Relaxed structures: Fm-3m PtIn2(111) on P-6m2 GaSe(0001)

3 cells of PtIn2(111) on 4 of GaSe(0001), with [11-2] along [11-20]; the film is strained by −3.9% and −3.9% in the plane and +5.3% along its normal. The learned potential PET-MAD placed the film on the substrate, for up to three pairs of terminations. DFT then relaxed up to 6 Å on each side of the interface, with the rest of the substrate held and the rest of the film rigid, and the same atoms of each slab alone.

The interface (32 Ga, 24 In, 12 Pt and 32 Se atoms), relaxed in r2SCAN+rVV10:
100
Lattice="7.5196 0 0 -3.7598 6.5122 0 0 0 60.48" pbc="T T F"
Se -0.001 0.003 7.542
Se 3.759 0.003 7.542
Se -1.881 3.259 7.542
Se 1.879 3.259 7.542
Ga -0.002 2.173 8.704
Ga 3.758 2.173 8.704
Ga -1.882 5.429 8.704
Ga 1.878 5.429 8.704
Ga 0.001 2.171 11.145
Ga 3.761 2.171 11.145
Ga -1.879 5.427 11.145
Ga 1.881 5.427 11.145
Se 0 0 12.306
Se 3.76 0 12.306
Se -1.88 3.256 12.306
Se 1.88 3.256 12.306
Se 1.88 1.085 15.573
Se 5.64 1.085 15.573
Se 0 4.341 15.573
Se 3.76 4.341 15.573
Ga 0 0 16.731
Ga 3.76 0 16.731
Ga -1.88 3.256 16.731
Ga 1.88 3.256 16.731
Ga 0 0 19.163
Ga 3.76 0 19.163
Ga -1.88 3.256 19.163
Ga 1.88 3.256 19.163
Se 1.88 1.085 20.321
Se 5.64 1.085 20.321
Se 0 4.341 20.321
Se 3.76 4.341 20.321
Se 0 0 23.588
Se 3.76 0 23.588
Se -1.88 3.256 23.588
Se 1.88 3.256 23.588
Ga 0 2.171 24.745
Ga 3.76 2.171 24.745
Ga -1.88 5.427 24.745
Ga 1.88 5.427 24.745
Ga 0 2.171 27.176
Ga 3.76 2.171 27.176
Ga -1.88 5.427 27.176
Ga 1.88 5.427 27.176
Se 0 0 28.334
Se 3.76 0 28.334
Se -1.88 3.256 28.334
Se 1.88 3.256 28.334
Se 1.88 1.085 31.601
Se 5.64 1.085 31.601
Se 0 4.341 31.601
Se 3.76 4.341 31.601
Ga 3.76 0.001 32.749
Ga 7.516 0 32.752
Ga -1.877 3.256 32.753
Ga 1.881 3.255 32.75
Ga -0.005 0.02 35.18
Ga 3.768 0.003 35.173
Ga -1.862 3.239 35.181
Ga 1.871 3.24 35.177
Se 1.878 1.078 36.346
Se 0.009 4.348 36.345
Se 3.765 4.334 36.315
Se 5.638 1.087 36.366
In 0.107 1.55 39.373
In 3.888 3.725 39.379
In 0.139 5.892 39.38
Pt 2.634 1.554 40.417
Pt -1.138 3.72 40.433
Pt 2.634 5.884 40.439
In 1.371 3.715 41.446
In -2.38 5.895 41.445
In 5.137 1.544 41.458
In 2.632 1.557 43.213
In -1.128 3.728 43.219
In 2.635 5.893 43.221
Pt 5.137 1.554 44.264
Pt 1.379 3.723 44.263
Pt -2.38 5.896 44.263
In 0.124 1.552 45.278
In 3.884 3.723 45.278
In 0.125 5.893 45.278
In 5.137 1.552 47.065
In 1.377 3.723 47.065
In -2.383 5.894 47.065
Pt 0.125 1.553 48.114
Pt 3.885 3.724 48.114
Pt 0.125 5.894 48.114
In 2.635 1.554 49.156
In -1.125 3.725 49.156
In 2.635 5.896 49.156
In 0.127 1.552 50.919
In 3.886 3.723 50.919
In 0.127 5.893 50.919
Pt 2.636 1.552 52
Pt -1.124 3.723 52
Pt 2.635 5.894 52
In 5.143 1.552 52.977
In 1.383 3.722 52.977
In -2.376 5.893 52.977

The strained slab of Fm-3m PtIn2(111) alone (24 In and 12 Pt atoms), relaxed in r2SCAN+rVV10:
36
Lattice="7.5196 0 0 -3.7598 6.5122 0 0 0 26.88" pbc="T T F"
In 0.126 1.555 6.638
In 3.885 3.725 6.638
In 0.126 5.896 6.638
Pt 2.63 1.551 7.695
Pt -1.13 3.722 7.695
Pt 2.63 5.893 7.695
In 5.136 1.55 8.727
In 1.377 3.721 8.727
In -2.383 5.892 8.727
In 2.633 1.557 10.489
In -1.127 3.728 10.489
In 2.633 5.898 10.489
Pt 5.139 1.555 11.537
Pt 1.379 3.726 11.537
Pt -2.381 5.897 11.537
In 0.125 1.553 12.546
In 3.884 3.724 12.546
In 0.125 5.895 12.546
In 5.137 1.554 14.333
In 1.377 3.725 14.333
In -2.383 5.895 14.333
Pt 0.125 1.554 15.382
Pt 3.885 3.725 15.382
Pt 0.125 5.896 15.382
In 2.635 1.556 16.423
In -1.125 3.726 16.423
In 2.635 5.897 16.423
In 0.127 1.554 18.186
In 3.886 3.724 18.186
In 0.127 5.895 18.186
Pt 2.636 1.554 19.267
Pt -1.124 3.724 19.267
Pt 2.636 5.895 19.267
In 5.143 1.553 20.245
In 1.383 3.724 20.245
In -2.376 5.895 20.245

The interface (32 Ga, 24 In, 12 Pt and 32 Se atoms), relaxed in r2SCAN+rVV10:
100
Lattice="7.5196 0 0 -3.7598 6.5122 0 0 0 60.48" pbc="T T F"
Se 1.879 1.089 7.533
Se 5.638 1.089 7.533
Se -0.001 4.345 7.533
Se 3.759 4.345 7.533
Ga 3.757 0.003 8.695
Ga 7.517 0.003 8.695
Ga 1.877 3.259 8.695
Ga 5.637 3.259 8.695
Ga 0.001 0 11.136
Ga 3.761 0 11.136
Ga -1.879 3.256 11.136
Ga 1.881 3.256 11.136
Se 1.88 1.085 12.296
Se 5.64 1.085 12.296
Se 0 4.341 12.296
Se 3.76 4.341 12.296
Se 0 0 15.563
Se 3.76 0 15.563
Se -1.88 3.256 15.563
Se 1.88 3.256 15.563
Ga 0 2.171 16.721
Ga 3.76 2.171 16.721
Ga -1.88 5.427 16.721
Ga 1.88 5.427 16.721
Ga 0 2.171 19.152
Ga 3.76 2.171 19.152
Ga -1.88 5.427 19.152
Ga 1.88 5.427 19.152
Se 0 0 20.309
Se 3.76 0 20.309
Se -1.88 3.256 20.309
Se 1.88 3.256 20.309
Se 1.88 1.085 23.576
Se 5.64 1.085 23.576
Se 0 4.341 23.576
Se 3.76 4.341 23.576
Ga 0 0 24.734
Ga 3.76 0 24.734
Ga -1.88 3.256 24.734
Ga 1.88 3.256 24.734
Ga 0 0 27.166
Ga 3.76 0 27.166
Ga -1.88 3.256 27.166
Ga 1.88 3.256 27.166
Se 1.88 1.085 28.325
Se 5.64 1.085 28.325
Se 0 4.341 28.325
Se 3.76 4.341 28.325
Se 0 0 31.591
Se 3.76 0 31.591
Se -1.88 3.256 31.591
Se 1.88 3.256 31.591
Ga 0.002 2.171 32.744
Ga 3.761 2.169 32.741
Ga -1.883 5.427 32.743
Ga 1.881 5.428 32.74
Ga 0.021 2.155 35.172
Ga 3.748 2.155 35.168
Ga -1.884 5.449 35.172
Ga 1.888 5.429 35.165
Se -1.875 3.249 36.304
Se 1.89 3.262 36.339
Se -0.001 6.504 36.339
Se -0.002 0.002 36.357
In 1.973 0.582 39.37
In 5.75 2.757 39.376
In 2 4.925 39.377
Pt 4.497 0.587 40.415
Pt 0.724 2.752 40.429
Pt 4.498 4.915 40.434
In 3.233 2.748 41.444
In -0.517 4.928 41.443
In 7 0.575 41.453
In 4.496 0.589 43.211
In 0.735 2.759 43.216
In 4.498 4.925 43.218
Pt 7 0.586 44.262
Pt 3.242 2.755 44.26
Pt -0.517 4.928 44.261
In 1.988 0.584 45.276
In 5.747 2.755 45.276
In 1.988 4.925 45.276
In 7 0.584 47.063
In 3.24 2.755 47.063
In -0.52 4.926 47.063
Pt 1.988 0.585 48.112
Pt 5.748 2.755 48.112
Pt 1.988 4.926 48.112
In 4.498 0.586 49.153
In 0.738 2.757 49.153
In 4.498 4.928 49.153
In 1.99 0.584 50.916
In 5.749 2.755 50.916
In 1.99 4.925 50.916
Pt 4.499 0.584 51.997
Pt 0.739 2.755 51.997
Pt 4.499 4.926 51.997
In 7.006 0.584 52.975
In 3.247 2.754 52.975
In -0.513 4.925 52.975
